Relaxed structures from a DFT study of CH3OH adsorbed on Ir(111) precovered with 1.9 (EtCp) per nm²

They can include metastable forms and reference structures, such as a clean host or a free molecule. Learned potentials proposed many of the starting structures, and made any amorphous part.

A slab (C22H31Ir150O), relaxed in rev-vdW-DF2 with the first 100 atoms held:
204
Lattice="13.643 0 0 -6.8215 11.8152 0 0 0 30" pbc="T T F"
Ir 1.364 0.788 6
Ir 4.093 0.788 6
Ir 6.821 0.788 6
Ir 9.55 0.788 6
Ir 12.279 0.788 6
Ir 0 3.151 6
Ir 2.729 3.151 6
Ir 5.457 3.151 6
Ir 8.186 3.151 6
Ir 10.914 3.151 6
Ir -1.364 5.514 6
Ir 1.364 5.514 6
Ir 4.093 5.514 6
Ir 6.822 5.514 6
Ir 9.55 5.514 6
Ir -2.729 7.877 6
Ir 0 7.877 6
Ir 2.729 7.877 6
Ir 5.457 7.877 6
Ir 8.186 7.877 6
Ir -4.093 10.24 6
Ir -1.364 10.24 6
Ir 1.364 10.24 6
Ir 4.093 10.24 6
Ir 6.822 10.24 6
Ir 0 0 8.228
Ir 2.729 0 8.228
Ir 5.457 0 8.228
Ir 8.186 0 8.228
Ir 10.914 0 8.228
Ir -1.364 2.363 8.228
Ir 1.364 2.363 8.228
Ir 4.093 2.363 8.228
Ir 6.822 2.363 8.228
Ir 9.55 2.363 8.228
Ir -2.729 4.726 8.228
Ir 0 4.726 8.228
Ir 2.729 4.726 8.228
Ir 5.457 4.726 8.228
Ir 8.186 4.726 8.228
Ir -4.093 7.089 8.228
Ir -1.364 7.089 8.228
Ir 1.364 7.089 8.228
Ir 4.093 7.089 8.228
Ir 6.821 7.089 8.228
Ir -5.457 9.452 8.228
Ir -2.729 9.452 8.228
Ir 0 9.452 8.228
Ir 2.729 9.452 8.228
Ir 5.457 9.452 8.228
Ir 0 1.575 10.456
Ir 2.729 1.575 10.456
Ir 5.457 1.575 10.456
Ir 8.186 1.575 10.456
Ir 10.914 1.575 10.456
Ir -1.364 3.938 10.456
Ir 1.364 3.938 10.456
Ir 4.093 3.938 10.456
Ir 6.822 3.938 10.456
Ir 9.55 3.938 10.456
Ir -2.729 6.301 10.456
Ir 0 6.301 10.456
Ir 2.729 6.301 10.456
Ir 5.457 6.301 10.456
Ir 8.186 6.301 10.456
Ir -4.093 8.665 10.456
Ir -1.364 8.665 10.456
Ir 1.364 8.665 10.456
Ir 4.093 8.665 10.456
Ir 6.821 8.665 10.456
Ir -5.457 11.027 10.456
Ir -2.729 11.027 10.456
Ir 0 11.027 10.456
Ir 2.729 11.027 10.456
Ir 5.457 11.027 10.456
Ir 1.364 0.788 12.684
Ir 4.093 0.788 12.684
Ir 6.821 0.788 12.684
Ir 9.55 0.788 12.684
Ir 12.279 0.788 12.684
Ir 0 3.151 12.684
Ir 2.729 3.151 12.684
Ir 5.457 3.151 12.684
Ir 8.186 3.151 12.684
Ir 10.914 3.151 12.684
Ir -1.364 5.514 12.684
Ir 1.364 5.514 12.684
Ir 4.093 5.514 12.684
Ir 6.822 5.514 12.684
Ir 9.55 5.514 12.684
Ir -2.729 7.877 12.684
Ir 0 7.877 12.684
Ir 2.729 7.877 12.684
Ir 5.457 7.877 12.684
Ir 8.186 7.877 12.684
Ir -4.093 10.24 12.684
Ir -1.364 10.24 12.684
Ir 1.364 10.24 12.684
Ir 4.093 10.24 12.684
Ir 6.822 10.24 12.684
Ir 0.003 0.005 14.904
Ir 2.735 0.01 14.899
Ir 5.458 0.014 14.905
Ir 1.374 2.349 14.92
Ir 6.803 2.349 14.918
Ir -1.362 2.361 14.905
Ir 4.096 2.359 14.911
Ir 9.546 2.364 14.883
Ir 0.004 4.729 14.889
Ir 2.736 4.725 14.901
Ir 5.454 4.722 14.903
Ir 8.188 4.736 14.904
Ir -2.729 4.752 14.909
Ir -4.09 7.092 14.912
Ir -1.376 7.083 14.897
Ir 1.365 7.11 14.915
Ir 4.091 7.107 14.913
Ir 6.826 7.087 14.901
Ir -5.445 9.449 14.91
Ir -2.741 9.448 14.908
Ir 0 9.441 14.911
Ir 2.728 9.448 14.911
Ir 5.441 9.433 14.916
Ir 1.365 11.81 14.892
Ir 4.09 11.804 14.896
Ir -1.357 8.669 17.042
Ir -2.728 11.019 17.043
Ir -0.015 11.035 17.044
Ir -0.019 1.56 17.111
Ir 8.208 1.573 17.063
Ir 10.905 1.582 17.074
Ir -1.353 3.937 17.071
Ir 6.845 3.949 17.058
Ir 9.559 3.904 17.05
Ir 1.338 3.963 17.052
Ir -0.006 6.272 17.067
Ir 2.724 6.272 17.053
Ir 5.469 6.297 17.066
Ir 6.8 8.677 17.055
Ir -5.472 11.029 17.063
Ir 5.475 11.03 17.052
Ir 2.745 11.055 17.132
Ir 2.715 1.572 17.245
Ir 4.109 3.963 17.154
Ir 8.178 6.279 17.155
Ir 5.498 1.575 17.324
Ir -2.711 6.268 17.333
Ir -4.11 8.691 17.256
Ir 1.333 8.66 17.251
Ir 4.111 8.639 17.352
C 2.9 2.49 19.247
C 4.117 3.352 19.193
C 8.69 6.606 19.197
C 8.843 8.094 19.25
C 1.485 9.672 19.238
C 2.712 10.52 19.184
C 3.289 1.108 19.299
C 4.776 1.059 19.334
C 5.286 2.409 19.347
C -2.631 7.164 19.337
C 1.855 8.286 19.305
C -3.403 8.435 19.299
C 3.85 9.552 19.317
H -0.753 2.483 19.427
C 10.085 6.058 19.356
C 3.347 8.203 19.405
H 8.016 1.484 19.52
O -0.121 1.735 19.512
H 5.847 6.72 19.492
H 1.946 2.858 19.623
H 6.928 3.759 19.642
H 9.838 3.936 19.611
H 8.047 8.737 19.632
H 0.53 10.066 19.593
H 2.677 0.314 19.731
H -1.287 4.442 19.723
H -3.007 9.356 19.73
H 5.302 0.21 19.774
H 4.128 4.231 19.85
H -1.635 7.125 19.781
H 1.236 7.507 19.758
H 4.799 9.858 19.762
H 2.731 11.418 19.815
H 11.885 0.479 19.894
H 7.93 6.164 19.854
H 3.464 6.15 19.957
H 6.698 11.605 20.142
C 6.475 2.883 20.152
C 10.261 4.796 20.17
C 12.898 0.686 20.274
C 3.88 7.112 20.304
C 7.55 1.851 20.456
C 5.386 7.006 20.456
C -1.957 4.487 20.603
H 5.838 7.96 20.77
H 7.143 0.98 20.995
H 8.348 2.291 21.074
H 6.062 3.273 21.105
H -1.915 3.525 21.139
H 9.622 4.912 21.069
H 5.65 6.241 21.203
H 12.864 0.972 21.338
H -1.557 5.259 21.279
H 3.422 7.299 21.297

A slab (C22H31Ir150O), relaxed in rev-vdW-DF2 with the first 100 atoms held:
204
Lattice="13.643 0 0 -6.8215 11.8152 0 0 0 30" pbc="T T F"
Ir 1.364 0.788 6
Ir 4.093 0.788 6
Ir 6.821 0.788 6
Ir 9.55 0.788 6
Ir 12.279 0.788 6
Ir 0 3.151 6
Ir 2.729 3.151 6
Ir 5.457 3.151 6
Ir 8.186 3.151 6
Ir 10.914 3.151 6
Ir -1.364 5.514 6
Ir 1.364 5.514 6
Ir 4.093 5.514 6
Ir 6.822 5.514 6
Ir 9.55 5.514 6
Ir -2.729 7.877 6
Ir 0 7.877 6
Ir 2.729 7.877 6
Ir 5.457 7.877 6
Ir 8.186 7.877 6
Ir -4.093 10.24 6
Ir -1.364 10.24 6
Ir 1.364 10.24 6
Ir 4.093 10.24 6
Ir 6.822 10.24 6
Ir 0 0 8.228
Ir 2.729 0 8.228
Ir 5.457 0 8.228
Ir 8.186 0 8.228
Ir 10.914 0 8.228
Ir -1.364 2.363 8.228
Ir 1.364 2.363 8.228
Ir 4.093 2.363 8.228
Ir 6.822 2.363 8.228
Ir 9.55 2.363 8.228
Ir -2.729 4.726 8.228
Ir 0 4.726 8.228
Ir 2.729 4.726 8.228
Ir 5.457 4.726 8.228
Ir 8.186 4.726 8.228
Ir -4.093 7.089 8.228
Ir -1.364 7.089 8.228
Ir 1.364 7.089 8.228
Ir 4.093 7.089 8.228
Ir 6.821 7.089 8.228
Ir -5.457 9.452 8.228
Ir -2.729 9.452 8.228
Ir 0 9.452 8.228
Ir 2.729 9.452 8.228
Ir 5.457 9.452 8.228
Ir 0 1.575 10.456
Ir 2.729 1.575 10.456
Ir 5.457 1.575 10.456
Ir 8.186 1.575 10.456
Ir 10.914 1.575 10.456
Ir -1.364 3.938 10.456
Ir 1.364 3.938 10.456
Ir 4.093 3.938 10.456
Ir 6.822 3.938 10.456
Ir 9.55 3.938 10.456
Ir -2.729 6.301 10.456
Ir 0 6.301 10.456
Ir 2.729 6.301 10.456
Ir 5.457 6.301 10.456
Ir 8.186 6.301 10.456
Ir -4.093 8.665 10.456
Ir -1.364 8.665 10.456
Ir 1.364 8.665 10.456
Ir 4.093 8.665 10.456
Ir 6.821 8.665 10.456
Ir -5.457 11.027 10.456
Ir -2.729 11.027 10.456
Ir 0 11.027 10.456
Ir 2.729 11.027 10.456
Ir 5.457 11.027 10.456
Ir 1.364 0.788 12.684
Ir 4.093 0.788 12.684
Ir 6.821 0.788 12.684
Ir 9.55 0.788 12.684
Ir 12.279 0.788 12.684
Ir 0 3.151 12.684
Ir 2.729 3.151 12.684
Ir 5.457 3.151 12.684
Ir 8.186 3.151 12.684
Ir 10.914 3.151 12.684
Ir -1.364 5.514 12.684
Ir 1.364 5.514 12.684
Ir 4.093 5.514 12.684
Ir 6.822 5.514 12.684
Ir 9.55 5.514 12.684
Ir -2.729 7.877 12.684
Ir 0 7.877 12.684
Ir 2.729 7.877 12.684
Ir 5.457 7.877 12.684
Ir 8.186 7.877 12.684
Ir -4.093 10.24 12.684
Ir -1.364 10.24 12.684
Ir 1.364 10.24 12.684
Ir 4.093 10.24 12.684
Ir 6.822 10.24 12.684
Ir 2.728 0 14.914
Ir 5.46 0.013 14.917
Ir 6.801 2.348 14.906
Ir -1.356 2.36 14.905
Ir 1.376 2.356 14.9
Ir 4.097 2.362 14.912
Ir 9.55 2.353 14.884
Ir -2.72 4.722 14.903
Ir 0.005 4.721 14.904
Ir 2.748 4.724 14.917
Ir 5.442 4.719 14.909
Ir 8.178 4.731 14.893
Ir -4.095 7.115 14.901
Ir -1.36 7.093 14.88
Ir 1.365 7.104 14.911
Ir 4.096 7.096 14.898
Ir 6.821 7.111 14.905
Ir -2.745 9.447 14.912
Ir 0.018 9.445 14.909
Ir 5.458 9.441 14.937
Ir -5.458 9.452 14.914
Ir 2.727 9.454 14.912
Ir -6.815 11.803 14.894
Ir 1.38 11.802 14.906
Ir 4.083 11.802 14.912
Ir 6.861 3.952 17.046
Ir 8.188 6.264 17.043
Ir -2.69 11.004 17.04
Ir -0.01 11.038 17.044
Ir 5.46 11.074 17.039
Ir 0.001 1.58 17.075
Ir 2.71 1.582 17.138
Ir 8.209 1.597 17.061
Ir 10.905 1.592 17.074
Ir -1.38 3.948 17.123
Ir 1.342 3.948 17.052
Ir 9.541 3.939 17.065
Ir -2.715 6.293 17.057
Ir -0.02 6.295 17.07
Ir 2.723 6.286 17.057
Ir 5.449 6.309 17.061
Ir -1.37 8.634 17.059
Ir 4.089 8.645 17.138
Ir -5.465 11.05 17.137
Ir 5.479 1.564 17.282
Ir 4.09 3.976 17.297
Ir -4.055 8.645 17.306
Ir 1.328 8.642 17.302
Ir 6.815 8.653 17.275
Ir 2.727 11.056 17.291
C 3.205 1.854 19.189
C 3.608 8.941 19.19
C -5.441 10.483 19.184
C 4.587 1.282 19.271
C 5.548 2.351 19.316
C 3.402 3.334 19.282
C 7.463 8.207 19.319
C 2.236 8.358 19.281
C -4.257 9.574 19.28
C 7.019 9.572 19.263
C 3.395 10.424 19.275
C 1.984 10.703 19.322
H -0.488 3.089 19.356
C 4.806 3.654 19.356
C -4.682 8.197 19.361
C 1.241 9.401 19.359
O -1.15 3.81 19.478
H 4.771 0.287 19.682
H 2.625 3.984 19.69
H 2.07 7.355 19.683
H -3.307 9.918 19.697
H 6.071 9.919 19.671
H 4.149 11.095 19.691
H 2.435 1.413 19.835
H 6.542 2.264 19.759
H 11.021 2.348 19.845
H 6.392 5.021 19.819
H 9.335 6.143 19.846
H 6.888 7.394 19.767
H 4.377 8.497 19.838
H -0.761 10.026 19.81
H -5.455 11.37 19.83
H 1.558 11.604 19.769
H 4.768 5.718 19.93
H -2.88 7.177 19.933
H -0.488 8.286 19.95
H 10.583 4.05 20.175
C 5.36 4.812 20.152
C -3.958 7.141 20.163
C -0.035 9.27 20.157
C 11.386 3.306 20.254
H 11.699 3.191 21.304
C 5.34 4.52 21.659
C -4.188 7.329 21.67
C 0.22 9.433 21.662
H 5.94 3.629 21.901
H 8.385 7.272 21.923
H 0.647 10.421 21.893
H 4.314 4.342 22.015
H -3.815 8.309 22.007
H 0.923 8.669 22.028
H 5.755 5.368 22.225
H -3.664 6.55 22.243
H -0.718 9.33 22.228

A slab (C22H31Ir150O), relaxed in rev-vdW-DF2 with the first 100 atoms held:
204
Lattice="13.643 0 0 -6.8215 11.8152 0 0 0 30" pbc="T T F"
Ir 1.364 0.788 6
Ir 4.093 0.788 6
Ir 6.821 0.788 6
Ir 9.55 0.788 6
Ir 12.279 0.788 6
Ir 0 3.151 6
Ir 2.729 3.151 6
Ir 5.457 3.151 6
Ir 8.186 3.151 6
Ir 10.914 3.151 6
Ir -1.364 5.514 6
Ir 1.364 5.514 6
Ir 4.093 5.514 6
Ir 6.822 5.514 6
Ir 9.55 5.514 6
Ir -2.729 7.877 6
Ir 0 7.877 6
Ir 2.729 7.877 6
Ir 5.457 7.877 6
Ir 8.186 7.877 6
Ir -4.093 10.24 6
Ir -1.364 10.24 6
Ir 1.364 10.24 6
Ir 4.093 10.24 6
Ir 6.822 10.24 6
Ir 0 0 8.228
Ir 2.729 0 8.228
Ir 5.457 0 8.228
Ir 8.186 0 8.228
Ir 10.914 0 8.228
Ir -1.364 2.363 8.228
Ir 1.364 2.363 8.228
Ir 4.093 2.363 8.228
Ir 6.822 2.363 8.228
Ir 9.55 2.363 8.228
Ir -2.729 4.726 8.228
Ir 0 4.726 8.228
Ir 2.729 4.726 8.228
Ir 5.457 4.726 8.228
Ir 8.186 4.726 8.228
Ir -4.093 7.089 8.228
Ir -1.364 7.089 8.228
Ir 1.364 7.089 8.228
Ir 4.093 7.089 8.228
Ir 6.821 7.089 8.228
Ir -5.457 9.452 8.228
Ir -2.729 9.452 8.228
Ir 0 9.452 8.228
Ir 2.729 9.452 8.228
Ir 5.457 9.452 8.228
Ir 0 1.575 10.456
Ir 2.729 1.575 10.456
Ir 5.457 1.575 10.456
Ir 8.186 1.575 10.456
Ir 10.914 1.575 10.456
Ir -1.364 3.938 10.456
Ir 1.364 3.938 10.456
Ir 4.093 3.938 10.456
Ir 6.822 3.938 10.456
Ir 9.55 3.938 10.456
Ir -2.729 6.301 10.456
Ir 0 6.301 10.456
Ir 2.729 6.301 10.456
Ir 5.457 6.301 10.456
Ir 8.186 6.301 10.456
Ir -4.093 8.665 10.456
Ir -1.364 8.665 10.456
Ir 1.364 8.665 10.456
Ir 4.093 8.665 10.456
Ir 6.821 8.665 10.456
Ir -5.457 11.027 10.456
Ir -2.729 11.027 10.456
Ir 0 11.027 10.456
Ir 2.729 11.027 10.456
Ir 5.457 11.027 10.456
Ir 1.364 0.788 12.684
Ir 4.093 0.788 12.684
Ir 6.821 0.788 12.684
Ir 9.55 0.788 12.684
Ir 12.279 0.788 12.684
Ir 0 3.151 12.684
Ir 2.729 3.151 12.684
Ir 5.457 3.151 12.684
Ir 8.186 3.151 12.684
Ir 10.914 3.151 12.684
Ir -1.364 5.514 12.684
Ir 1.364 5.514 12.684
Ir 4.093 5.514 12.684
Ir 6.822 5.514 12.684
Ir 9.55 5.514 12.684
Ir -2.729 7.877 12.684
Ir 0 7.877 12.684
Ir 2.729 7.877 12.684
Ir 5.457 7.877 12.684
Ir 8.186 7.877 12.684
Ir -4.093 10.24 12.684
Ir -1.364 10.24 12.684
Ir 1.364 10.24 12.684
Ir 4.093 10.24 12.684
Ir 6.822 10.24 12.684
Ir 2.737 0.008 14.899
Ir 5.457 0.013 14.908
Ir -1.364 2.362 14.89
Ir 1.383 2.353 14.904
Ir 4.097 2.357 14.917
Ir 6.801 2.35 14.918
Ir 9.548 2.363 14.893
Ir -2.726 4.745 14.908
Ir 0.003 4.73 14.891
Ir 2.736 4.723 14.902
Ir 5.452 4.721 14.902
Ir 8.188 4.734 14.901
Ir -4.09 7.092 14.91
Ir -1.381 7.082 14.906
Ir 1.368 7.1 14.902
Ir 4.096 7.111 14.919
Ir 6.825 7.09 14.899
Ir -5.438 9.447 14.918
Ir -2.74 9.446 14.913
Ir 0.004 9.45 14.905
Ir 5.445 9.443 14.909
Ir 2.733 9.453 14.915
Ir -6.82 11.81 14.893
Ir 1.374 11.813 14.903
Ir 4.08 11.801 14.902
Ir -1.344 8.681 17.047
Ir -2.724 11.016 17.05
Ir -0.013 11.037 17.048
Ir 5.487 11.047 17.047
Ir -0.018 1.57 17.07
Ir 8.204 1.588 17.066
Ir 10.921 1.6 17.075
Ir -1.353 3.928 17.072
Ir 9.56 3.905 17.055
Ir 1.334 3.953 17.051
Ir 6.842 3.95 17.057
Ir 0.009 6.285 17.062
Ir 2.719 6.278 17.058
Ir 5.465 6.299 17.068
Ir 8.163 6.293 17.134
Ir 6.807 8.675 17.052
Ir -5.478 11.036 17.067
Ir 4.094 3.96 17.153
Ir 1.345 8.64 17.164
Ir 2.721 11.056 17.244
Ir 2.697 1.57 17.251
Ir 5.489 1.586 17.326
Ir -2.708 6.271 17.302
Ir 4.111 8.642 17.323
Ir -4.091 8.683 17.284
C 4.05 3.357 19.196
C 8.616 6.589 19.184
C 1.88 8.966 19.199
C 2.016 10.452 19.247
C 3.296 1.09 19.304
C 4.784 1.086 19.342
C 2.856 2.458 19.258
C 9.971 5.974 19.282
C 8.86 8.064 19.269
C -3.366 8.309 19.324
C 4.195 9.553 19.327
C 3.406 10.814 19.294
C 5.247 2.452 19.352
C -2.654 6.989 19.386
C 3.285 8.433 19.351
H 8.015 1.624 19.52
H -0.724 1.849 19.537
H 5.44 6.491 19.529
H 6.844 3.86 19.606
H 1.213 11.085 19.628
H 2.71 0.274 19.729
H 1.89 2.783 19.651
H -0.869 4.798 19.73
H 10.104 4.959 19.66
H 2.933 6.346 19.702
H -0.561 7.343 19.681
H 8.11 8.745 19.679
H 3.786 11.743 19.72
H 5.333 0.255 19.788
H 4.029 4.244 19.841
H 7.826 6.169 19.82
H -2.919 9.198 19.775
H 5.194 9.53 19.764
H 1.127 8.524 19.865
H -6.577 11.67 20.032
C 6.427 2.977 20.137
C -1.395 6.86 20.219
C 3.481 7.184 20.179
O -0.325 1.838 20.438
C 7.543 1.994 20.453
C 4.92 6.78 20.465
C -1.006 5.439 20.616
C -0.161 0.485 20.847
H 5.492 7.602 20.925
H 7.175 1.126 21.022
H 8.333 2.48 21.046
H 6.011 3.372 21.085
H 2.958 7.372 21.139
H -1.56 7.463 21.135
H 12.531 0.037 21.194
H -0.053 5.441 21.166
H 4.957 5.922 21.152
H -1.764 4.971 21.262
H 0.546 0.481 21.689

A slab (C22H31Ir150O), relaxed in rev-vdW-DF2 with the first 100 atoms held:
204
Lattice="13.643 0 0 -6.8215 11.8152 0 0 0 30" pbc="T T F"
Ir 1.364 0.788 6
Ir 4.093 0.788 6
Ir 6.821 0.788 6
Ir 9.55 0.788 6
Ir 12.279 0.788 6
Ir 0 3.151 6
Ir 2.729 3.151 6
Ir 5.457 3.151 6
Ir 8.186 3.151 6
Ir 10.914 3.151 6
Ir -1.364 5.514 6
Ir 1.364 5.514 6
Ir 4.093 5.514 6
Ir 6.822 5.514 6
Ir 9.55 5.514 6
Ir -2.729 7.877 6
Ir 0 7.877 6
Ir 2.729 7.877 6
Ir 5.457 7.877 6
Ir 8.186 7.877 6
Ir -4.093 10.24 6
Ir -1.364 10.24 6
Ir 1.364 10.24 6
Ir 4.093 10.24 6
Ir 6.822 10.24 6
Ir 0 0 8.228
Ir 2.729 0 8.228
Ir 5.457 0 8.228
Ir 8.186 0 8.228
Ir 10.914 0 8.228
Ir -1.364 2.363 8.228
Ir 1.364 2.363 8.228
Ir 4.093 2.363 8.228
Ir 6.822 2.363 8.228
Ir 9.55 2.363 8.228
Ir -2.729 4.726 8.228
Ir 0 4.726 8.228
Ir 2.729 4.726 8.228
Ir 5.457 4.726 8.228
Ir 8.186 4.726 8.228
Ir -4.093 7.089 8.228
Ir -1.364 7.089 8.228
Ir 1.364 7.089 8.228
Ir 4.093 7.089 8.228
Ir 6.821 7.089 8.228
Ir -5.457 9.452 8.228
Ir -2.729 9.452 8.228
Ir 0 9.452 8.228
Ir 2.729 9.452 8.228
Ir 5.457 9.452 8.228
Ir 0 1.575 10.456
Ir 2.729 1.575 10.456
Ir 5.457 1.575 10.456
Ir 8.186 1.575 10.456
Ir 10.914 1.575 10.456
Ir -1.364 3.938 10.456
Ir 1.364 3.938 10.456
Ir 4.093 3.938 10.456
Ir 6.822 3.938 10.456
Ir 9.55 3.938 10.456
Ir -2.729 6.301 10.456
Ir 0 6.301 10.456
Ir 2.729 6.301 10.456
Ir 5.457 6.301 10.456
Ir 8.186 6.301 10.456
Ir -4.093 8.665 10.456
Ir -1.364 8.665 10.456
Ir 1.364 8.665 10.456
Ir 4.093 8.665 10.456
Ir 6.821 8.665 10.456
Ir -5.457 11.027 10.456
Ir -2.729 11.027 10.456
Ir 0 11.027 10.456
Ir 2.729 11.027 10.456
Ir 5.457 11.027 10.456
Ir 1.364 0.788 12.684
Ir 4.093 0.788 12.684
Ir 6.821 0.788 12.684
Ir 9.55 0.788 12.684
Ir 12.279 0.788 12.684
Ir 0 3.151 12.684
Ir 2.729 3.151 12.684
Ir 5.457 3.151 12.684
Ir 8.186 3.151 12.684
Ir 10.914 3.151 12.684
Ir -1.364 5.514 12.684
Ir 1.364 5.514 12.684
Ir 4.093 5.514 12.684
Ir 6.822 5.514 12.684
Ir 9.55 5.514 12.684
Ir -2.729 7.877 12.684
Ir 0 7.877 12.684
Ir 2.729 7.877 12.684
Ir 5.457 7.877 12.684
Ir 8.186 7.877 12.684
Ir -4.093 10.24 12.684
Ir -1.364 10.24 12.684
Ir 1.364 10.24 12.684
Ir 4.093 10.24 12.684
Ir 6.822 10.24 12.684
Ir 5.453 0.002 14.91
Ir -1.362 2.361 14.898
Ir 1.361 2.362 14.915
Ir 4.109 2.357 14.908
Ir 6.803 2.36 14.922
Ir 9.539 2.365 14.884
Ir -2.73 4.732 14.877
Ir 2.731 4.747 14.904
Ir 5.46 4.732 14.898
Ir 8.188 4.745 14.917
Ir 0.002 4.752 14.908
Ir -1.351 7.085 14.912
Ir 1.365 7.089 14.912
Ir 4.091 7.076 14.934
Ir 6.824 7.09 14.913
Ir 9.533 7.084 14.907
Ir 2.723 9.444 14.9
Ir 5.472 9.439 14.912
Ir 8.176 9.436 14.901
Ir -2.731 9.464 14.918
Ir 0.003 9.454 14.913
Ir -6.816 11.812 14.895
Ir -4.072 11.801 14.906
Ir 1.353 11.809 14.897
Ir 4.088 11.812 14.89
Ir 2.699 1.589 17.046
Ir 1.367 3.91 17.045
Ir -1.399 8.642 17.037
Ir -4.084 8.673 17.048
Ir 4.096 8.709 17.038
Ir 0.002 1.571 17.107
Ir 8.224 1.589 17.055
Ir 10.902 1.574 17.086
Ir -1.387 3.928 17.065
Ir 4.096 3.945 17.059
Ir 6.829 3.924 17.062
Ir 9.572 3.923 17.072
Ir -2.726 6.267 17.058
Ir 5.459 6.282 17.136
Ir 1.375 8.69 17.126
Ir -5.469 11.039 17.06
Ir 0.02 11.037 17.132
Ir 2.74 11.047 17.072
Ir 5.447 11.043 17.066
Ir 5.457 1.613 17.297
Ir -0.041 6.285 17.303
Ir 2.733 6.29 17.279
Ir 8.218 6.277 17.304
Ir 6.822 8.694 17.289
Ir -2.747 11.017 17.281
C 5.939 6.58 19.19
C 1.365 8.149 19.176
C -0.464 11.31 19.183
C 6.154 0.973 19.279
H 12.374 1.799 19.346
C 2.078 5.865 19.324
C 7.312 5.997 19.285
C 2.538 7.225 19.261
C 0.172 7.255 19.271
C 6.152 8.064 19.273
C 7.563 8.342 19.321
C -1.842 10.732 19.268
C -2.807 11.797 19.316
C 4.749 1.289 19.357
C 0.58 5.874 19.366
C 8.305 7.04 19.363
O -0.328 1.583 19.555
H 6.934 1.624 19.683
H 7.477 4.995 19.688
H -0.776 7.61 19.683
H 3.488 7.565 19.669
H 5.398 8.734 19.69
H -2.022 9.736 19.679
H 3.153 2.644 19.822
H 2.642 5.048 19.778
H 5.17 6.137 19.838
H -3.336 7.671 19.807
H 1.388 9.041 19.814
H 7.992 9.241 19.77
H 0.313 10.874 19.823
H 5.94 11.379 19.755
H -3.796 11.703 19.77
H 4.772 3.352 19.933
H 0.186 3.837 19.914
H -1.23 4.891 19.959
H 10.038 5.931 19.953
C 4.187 2.443 20.154
C -0.153 4.847 20.192
C 9.583 6.914 20.158
H 0.762 0.022 20.3
C 13.355 0.34 20.273
H 12.98 0.488 21.299
C 4.207 2.149 21.661
C 0.074 5.077 21.693
C 9.331 7.081 21.663
H 3.613 1.254 21.901
H 1.144 5.022 21.949
H 8.903 8.069 21.892
H 5.234 1.977 22.018
H -0.296 6.066 22.006
H 8.629 6.318 22.033
H 3.785 2.993 22.227
H -3.373 6.981 22.227
H -0.452 4.312 22.285
